Relaxed structures: amorphous Ge26Te59.9Se14.1

A learned potential made each cell by melting and quenching, and set its density. DFT then relaxed only the atoms.

A cell of the glass (Ge21Se11Te48), relaxed in r2SCAN-D3:
80
Lattice="14.0454 0 0 0 14.0454 0 0 0 14.0454" pbc="T T T"
Te 4.079 4.879 0.004
Ge 2.831 13.051 0.059
Se 0.155 3.515 0.224
Te 0.208 12.846 0.27
Te 3.937 10.654 0.369
Te 7.95 5.364 0.893
Te 10.564 12.206 0.879
Ge 0.683 1.291 1.083
Te 13.662 7.235 1.227
Se 6.447 13.135 1.321
Te 3.236 1.072 1.64
Te 8.871 1.888 2.101
Te 7.386 9.271 2.135
Ge 8.646 13.369 2.24
Ge 5.558 11.165 2.356
Te 3.835 7.376 2.779
Te 13.037 1.259 3.107
Te 11.799 5.219 3.132
Ge 1.342 6.629 3.147
Te 5.388 3.581 3.602
Se 1.684 4.297 3.635
Te 11.445 9.403 3.662
Te 1.818 11.883 4.021
Ge 8.874 9.977 4.145
Ge 13.538 3.56 4.189
Ge 4.206 11.1 4.521
Te 6.293 1.228 4.585
Te 8.852 12.537 4.649
Ge 1.987 0.442 4.714
Ge 12.261 7.161 4.842
Te 7.075 5.338 5.093
Se 0.53 7.63 5.173
Te 4.276 8.558 5.217
Te 9.12 3.717 5.47
Ge 4.247 0.262 5.922
Se 8.12 8.9 6.111
Se 5.164 12.13 6.42
Te 11.818 10.796 6.543
Se 13.076 3.652 6.556
Te 0.796 13.73 7.047
Te 11.207 6.622 7.128
Te 11.091 0.71 7.304
Te 2.828 3.472 7.328
Ge 10.161 8.97 7.396
Ge 0.646 2.165 7.617
Te 8.298 2.483 8.017
Se 8.404 12.368 8.211
Te 4.325 1.408 8.32
Ge 10.811 12.416 8.456
Te 6.183 4.179 8.588
Te 0.465 6.75 8.981
Te 5.636 9.788 8.96
Te 7.967 6.259 9.168
Se 2.57 8.091 9.372
Ge 11.435 1.492 9.788
Ge 7.883 10.71 9.806
Te 0.187 10.903 9.873
Se 4.077 6.29 9.954
Te 9.905 9.102 10.069
Te 0.043 1.774 10.265
Ge 6.034 7.62 10.303
Te 7.261 0.388 10.428
Te 9.993 3.536 10.504
Te 2.696 11.156 10.874
Te 11.491 13.167 11.105
Te 13.778 6.219 11.573
Te 3.237 13.755 11.612
Te 3.315 3.281 11.939
Ge 0.779 3.828 11.977
Te 12.633 9.631 12.129
Te 7.271 11.865 12.11
Te 6.608 2.024 12.518
Se 6.459 8.036 12.549
Ge 6.39 5.491 12.739
Ge 9.442 13.262 12.829
Te 11.145 2.76 13.002
Te 10.197 6.043 13.482
Ge 8.92 1.554 13.588
Te 10.212 8.796 13.819
Te 0.806 9.454 13.862

A cell of the glass (Ge21Se11Te48), relaxed in r2SCAN-D3:
80
Lattice="14.0454 0 0 0 14.0454 0 0 0 14.0454" pbc="T T T"
Ge 3.062 10.22 0.085
Se 4.661 4.372 0.256
Te 4.946 11.908 0.642
Ge 9.354 3.619 0.95
Te 1.632 13.922 1.037
Se 12.085 0.905 1.126
Te 11.561 4.945 1.09
Ge 13.272 2.983 1.381
Te 6.546 1.196 1.6
Ge 2.703 3.762 1.649
Te 12.08 11.15 1.599
Te 9.454 1.2 2.007
Ge 6.006 3.766 2.091
Se 1.891 9.951 2.141
Te 2.147 6.512 2.166
Ge 0.472 11.876 2.224
Se 8.026 4.905 2.44
Te 5.981 8.106 2.427
Te 8.282 11.568 2.534
Ge 1.729 0.67 3.536
Te 10.14 7.758 3.547
Ge 7.973 9.248 3.749
Ge 11.868 9.68 3.779
Te 0.246 2.86 3.875
Ge 4.238 6.758 3.863
Te 0.171 6.352 4.144
Te 4.711 4.108 4.371
Te 4.274 11.921 4.512
Te 4.162 0.727 4.576
Se 8.064 13.301 4.649
Se 13.921 8.876 4.732
Te 0.378 12.814 4.668
Te 10.864 3.871 4.778
Se 11.203 11.395 5.319
Te 11.515 1.427 5.823
Te 3.39 8.209 5.789
Ge 6.46 12.088 5.894
Se 7.624 5.791 6.127
Te 7.562 9.742 6.277
Ge 9.717 4.977 6.863
Te 9.052 0.979 6.957
Ge 6.6 3.86 7.375
Se 13.707 4.271 7.536
Te 12.159 10.578 7.537
Ge 5.435 7.948 7.558
Te 10.793 7.112 7.793
Te 2.988 1.773 7.897
Te 2.399 11.398 8.069
Te 6.408 13.12 8.278
Te 9.103 3.215 8.74
Ge 3.836 13.462 8.778
Ge 12.826 5.992 8.942
Te 0.576 7.912 9.106
Te 12.686 0.634 9.16
Te 9.977 11.009 9.204
Te 5.289 5.412 9.268
Te 4.04 9.594 9.334
Ge 13.757 2.963 9.537
Te 7.488 9.274 9.93
Te 2.195 2.8 10.323
Te 7.217 6.697 10.889
Te 12.315 4.577 11.052
Te 11.66 10.436 11.301
Te 3.98 13.416 11.411
Se 5.435 1.517 11.509
Ge 11.302 7.759 11.558
Ge 0.826 8.365 11.676
Te 2.831 6.747 11.789
Te 13.289 14.013 11.76
Te 1.543 10.877 12.13
Te 6.362 11.134 12.452
Te 9.343 13.718 12.478
Te 8.248 3.74 12.629
Ge 11.335 1.499 12.758
Ge 7.339 1.296 12.971
Se 13.159 7.919 13.209
Te 9.237 7.508 13.405
Te 0.968 3.709 13.663
Te 4.354 7.947 13.734
Te 8.723 10.22 13.771

A cell of the glass (Ge21Se12Te49), relaxed in r2SCAN-D3:
82
Lattice="14.1652 0 0 0 14.1652 0 0 0 14.1652" pbc="T T T"
Ge 6.58 9.182 0.106
Te 2.922 0.476 0.296
Te 9.995 7.62 0.452
Se 6.022 11.522 0.574
Te 1.503 3.578 0.731
Te 10.053 2.219 0.951
Te 2.131 10.308 1.121
Te 9.687 11.834 1.058
Te 6.366 0.583 1.727
Ge 6.699 3.233 1.679
Ge 8.921 0.046 1.87
Te 7.8 8.081 2.151
Te 4.489 4.424 2.418
Te 11.157 6.071 2.792
Te 8.899 3.741 2.983
Te 14.083 12.912 3.036
Te 14.087 3.006 3.11
Te 4.678 8.506 3.216
Ge 2.019 11.405 3.525
Te 3.56 0.958 3.575
Te 13.266 7.558 3.867
Ge 1.039 0.866 4.156
Ge 5.261 6.157 4.233
Se 9.232 13.93 4.225
Te 11.434 1.039 4.349
Te 4.177 12.554 4.465
Te 9.983 9.447 4.802
Te 2.014 4.524 4.894
Se 7.441 5.778 4.983
Te 1.55 9.732 5.477
Ge 12.798 13.265 5.62
Ge 14.047 5.851 5.686
Te 4.394 9.6 5.783
Te 7.616 10.362 5.924
Se 12.842 3.858 6.144
Se 0.547 0.496 6.412
Te 3.835 6.13 6.468
Se 10.295 6.582 6.695
Te 11.778 10.351 6.715
Te 9.651 2.548 7.162
Ge 6.388 5.484 7.315
Se 5.808 3.12 7.626
Ge 11.176 4.583 7.641
Ge 11.945 7.942 7.732
Se 14.157 6.932 7.843
Te 6.975 13.382 8.069
Te 7.704 8.957 8.363
Te 4.297 13.859 8.423
Te 11.966 0.355 8.589
Te 2.137 3.658 8.79
Ge 7.768 2.924 8.926
Te 0.211 10.636 9.015
Te 3.659 8.278 9.712
Te 5.739 10.148 9.833
Ge 12.147 5.022 9.916
Te 14.042 13.204 9.909
Ge 7.83 0.722 10.023
Te 8.398 5.138 10.209
Te 11.359 7.71 10.334
Te 5.352 6.167 10.387
Ge 10.123 13.938 10.374
Te 0.114 3.752 10.671
Ge 3.964 3.294 10.756
Se 9.678 11.613 10.777
Ge 4.262 13.59 11.001
Ge 13.431 9.307 11.077
Te 10.499 3.903 11.589
Te 2.328 1.043 11.743
Se 3.402 11.504 11.819
Te 1.065 7.688 11.996
Te 6.478 0.165 12.146
Te 8.287 8.702 12.419
Se 11.138 0.263 12.486
Se 2.877 4.702 12.591
Ge 10.73 12.102 12.857
Ge 5.065 5.696 12.985
Te 12.898 10.684 13.205
Te 7.108 4.112 13.425
Te 13.117 4.235 13.854
Te 13.4 6.949 13.977
Te 4.263 7.927 14.092
Ge 3.753 12.037 14.145

A cell of the glass (Ge21Se11Te48), relaxed in r2SCAN-D3:
80
Lattice="14.0454 0 0 0 14.0454 0 0 0 14.0454" pbc="T T T"
Te 2.164 13.336 0.208
Se 6.187 9.373 0.443
Ge 13.685 12.752 0.44
Te 0.125 5.43 0.688
Te 7.431 5.571 1.694
Te 5.661 13.459 1.654
Te 3.879 6.962 1.878
Ge 7.6 8.092 1.94
Ge 7.73 11.633 1.979
Te 9.959 9.296 2.222
Te 5.264 2.771 2.33
Te 10.116 13.344 2.276
Te 9.008 1.94 2.465
Ge 1.699 2.391 2.571
Te 13.011 2.666 2.707
Ge 1.461 6.379 2.702
Se 13.697 12.191 2.759
Ge 1.972 12.841 2.774
Te 3.672 10.945 3.441
Ge 4.575 5.05 3.498
Te 11.282 6.13 3.606
Te 0.018 8.15 3.956
Se 6.669 8.816 4.026
Se 2.26 0.62 4.228
Te 2.098 4.417 4.402
Ge 8.947 9.21 4.636
Ge 11.779 3.809 4.709
Ge 2.099 9.402 4.886
Te 10.885 12.702 4.856
Te 9.559 2.469 5.052
Te 6.695 5.292 5.11
Te 6.311 0.362 5.385
Te 10.251 7.325 5.941
Te 8.655 11.516 5.859
Se 3.604 7.887 6.047
Te 4.722 2.381 6.46
Te 0.917 11.168 6.542
Te 12.364 3.991 7.276
Se 5.16 10.883 7.433
Te 13.36 1.453 7.623
Ge 5.658 13.23 7.612
Te 6.266 5.802 7.86
Ge 2.368 6.909 7.862
Se 0.049 7.415 7.9
Te 3.266 0.197 8.122
Te 2.229 4.297 8.117
Te 11.184 13.921 8.073
Ge 2.999 11.622 8.242
Te 8.399 2.168 8.624
Ge 6.061 3.306 8.606
Ge 0.091 9.642 8.631
Te 8.773 8.44 8.845
Te 11.677 9.989 9.33
Te 7.551 13.682 9.365
Te 10.152 6.132 9.643
Te 3.591 7.717 10.036
Se 4.687 2.648 10.477
Te 0.85 4.832 10.454
Te 6.668 10.232 10.463
Te 2.048 10.294 10.494
Te 0.747 12.928 10.492
Te 10.968 13.921 10.9
Ge 12.503 11.839 11.025
Te 11.378 3.355 11.327
Te 6.464 5.913 11.809
Te 4.894 11.984 11.826
Ge 2.8 5.916 12.047
Ge 9.042 6.289 11.982
Te 13.838 2.479 12.188
Ge 5.962 3.348 12.368
Te 7.946 1.687 12.846
Ge 7.758 9.864 12.78
Se 9.674 8.484 12.854
Se 1.06 7.288 13.181
Te 12.694 10.652 13.328
Ge 6.542 13.484 13.26
Te 10.124 4.543 13.572
Se 8.593 12.053 13.555
Te 12.16 0.761 13.904
Te 3.932 3.032 14.019

A cell of the glass (Ge21Se11Te48), relaxed in r2SCAN-D3:
80
Lattice="14.0454 0 0 0 14.0454 0 0 0 14.0454" pbc="T T T"
Ge 13.594 3.271 0.134
Te 7.608 12.562 0.052
Te 7.94 8.307 0.299
Ge 8.021 2.865 0.414
Te 13.959 10.704 0.441
Te 4.302 3.357 0.667
Te 3.077 6.092 0.743
Te 6.299 0.891 0.769
Se 11.999 7.397 0.783
Se 13.508 1.013 0.882
Te 6.183 6.424 1.249
Ge 2.49 10.071 1.318
Te 0.562 5.05 1.815
Ge 12.496 9.273 2.216
Te 2.681 2.078 2.422
Se 8.232 4.131 2.427
Se 10.524 10.589 2.465
Te 3.131 12.222 2.533
Ge 8.77 8.954 2.697
Te 2.611 7.977 2.844
Te 10.096 0.256 3.052
Ge 12.745 1.256 3.177
Te 12.105 3.825 3.481
Ge 9.673 2.795 3.836
Te 6.789 10.187 3.851
Se 9.73 7.126 4.082
Te 6.122 0.221 4.249
Se 5.328 4.498 4.247
Ge 4.462 2.273 4.334
Te 13.452 8.82 4.538
Te 0.506 13.964 4.644
Te 3.632 10.762 5.023
Te 10.158 12.88 5.418
Te 7.864 6.682 5.812
Ge 11.057 8.854 5.862
Ge 4.081 4.649 6.244
Ge 7.073 9.151 6.229
Te 8.754 2.841 6.253
Se 3.267 2.412 6.374
Te 2.003 6.174 6.452
Te 2.865 12.934 6.506
Ge 8.613 0.307 6.949
Te 6.021 13.705 6.936
Te 12.868 3.266 7.104
Te 12.165 6.732 7.28
Te 4.689 8.878 7.257
Te 13.542 0.614 7.369
Se 5.695 5.064 7.94
Te 0.511 10.501 8.018
Te 8.405 10.482 8
Te 11.851 10.55 8.434
Te 1.618 4.751 8.779
Te 9.925 4.895 9.238
Ge 11.909 8.111 9.441
Ge 6.031 10.116 9.398
Te 9.483 13.811 9.391
Te 3.01 0.923 9.503
Ge 11.8 0.941 9.483
Ge 12.208 3.483 9.747
Ge 4.079 4.958 9.705
Se 3.099 11.19 10.145
Te 8.192 3.142 10.517
Ge 0.731 10.785 10.644
Te 6.598 7.829 10.828
Te 4.659 2.6 10.856
Te 3.893 7.19 11.02
Te 9.931 7.528 11.049
Te 13.972 7.746 11.122
Te 13.141 13.501 11.236
Ge 1.353 0.762 11.503
Te 6.461 12.302 11.605
Te 1.092 3.317 12.09
Te 10.458 10.144 12.201
Ge 3.966 11.695 12.272
Te 7.229 4.653 12.671
Ge 12.551 8.889 13.049
Te 11.23 3.956 13.297
Te 2.563 13.524 13.487
Se 3.958 9.649 13.565
Se 10.055 1.765 13.876

A cell of the glass (Ge21Se12Te49), relaxed in r2SCAN-D3:
82
Lattice="14.1652 0 0 0 14.1652 0 0 0 14.1652" pbc="T T T"
Te 6.632 7.729 0.068
Te 1.482 13.136 0.095
Ge 4.287 6.486 0.217
Te 6.954 14.155 0.222
Te 11.268 12.61 0.474
Te 6.927 3.65 0.617
Te 0.252 1.505 0.911
Te 3.706 12.683 1.738
Te 11.076 4.519 1.78
Se 1.547 9.493 1.801
Te 13.919 4.758 1.952
Te 9.736 8.524 2.513
Te 3.488 6.111 2.69
Ge 7.877 14.076 2.655
Te 9.766 12.262 2.801
Te 13.555 8.821 3.001
Te 5.517 4.351 3.333
Ge 2.708 10.873 3.415
Te 12.333 0.832 3.458
Se 8.556 2.042 3.453
Te 6.397 8.806 3.549
Te 2.223 1.353 3.637
Te 10.106 6.068 3.777
Te 13.036 11.436 3.772
Se 6.212 13.207 4.102
Ge 8.594 9.761 4.635
Ge 0 2.167 4.781
Te 13.968 4.806 4.77
Ge 10.271 1.348 5.015
Te 4.32 2.446 5.062
Te 4.25 9.672 5.086
Te 1.125 11.683 5.312
Se 9.674 13.493 6.172
Ge 7.309 13.677 6.18
Te 2.792 6.301 6.337
Te 10.515 3.543 6.441
Te 8.846 7.724 6.765
Se 13.943 1.046 6.918
Te 12.322 8.465 6.852
Ge 2.32 3.739 7.028
Te 6.955 5.72 7.077
Te 6.621 1.742 7.287
Te 6.947 11.435 7.483
Ge 10.99 6.295 7.677
Ge 12.503 2.627 7.921
Te 4.815 7.145 8.005
Te 3.008 13.849 8.03
Te 12.265 12.038 8.14
Te 13.945 4.757 8.503
Ge 4.857 12.205 8.863
Se 3.929 3.716 8.964
Ge 12.105 9.634 9.149
Ge 8.267 1.014 9.303
Se 3.891 10.225 9.747
Ge 3.363 1.578 9.799
Te 11.344 1.688 10.086
Te 7.631 3.407 10.271
Te 10.608 6.403 10.288
Te 7.433 9.344 10.292
Ge 0.75 11.621 10.334
Ge 11.745 13.218 10.363
Ge 10.072 8.908 10.481
Te 6.336 13.43 10.639
Te 14.11 9.068 10.658
Se 9.563 12.347 10.872
Ge 0.708 4.161 10.981
Te 2.765 5.827 10.989
Se 1.219 1.688 11.069
Te 6.73 7.029 11.532
Se 4.732 0.949 11.661
Te 2.997 11.383 11.862
Se 13.284 12.737 12.072
Te 9.025 3.795 12.631
Ge 12.824 1.772 12.679
Te 13.115 4.533 12.808
Se 10.519 9.181 12.827
Te 4.78 4.264 13.055
Te 2.206 7.479 13.131
Ge 9.591 11.344 13.057
Ge 2.454 1.501 13.444
Te 10.261 1.389 13.557
Te 7.15 11.369 14.043
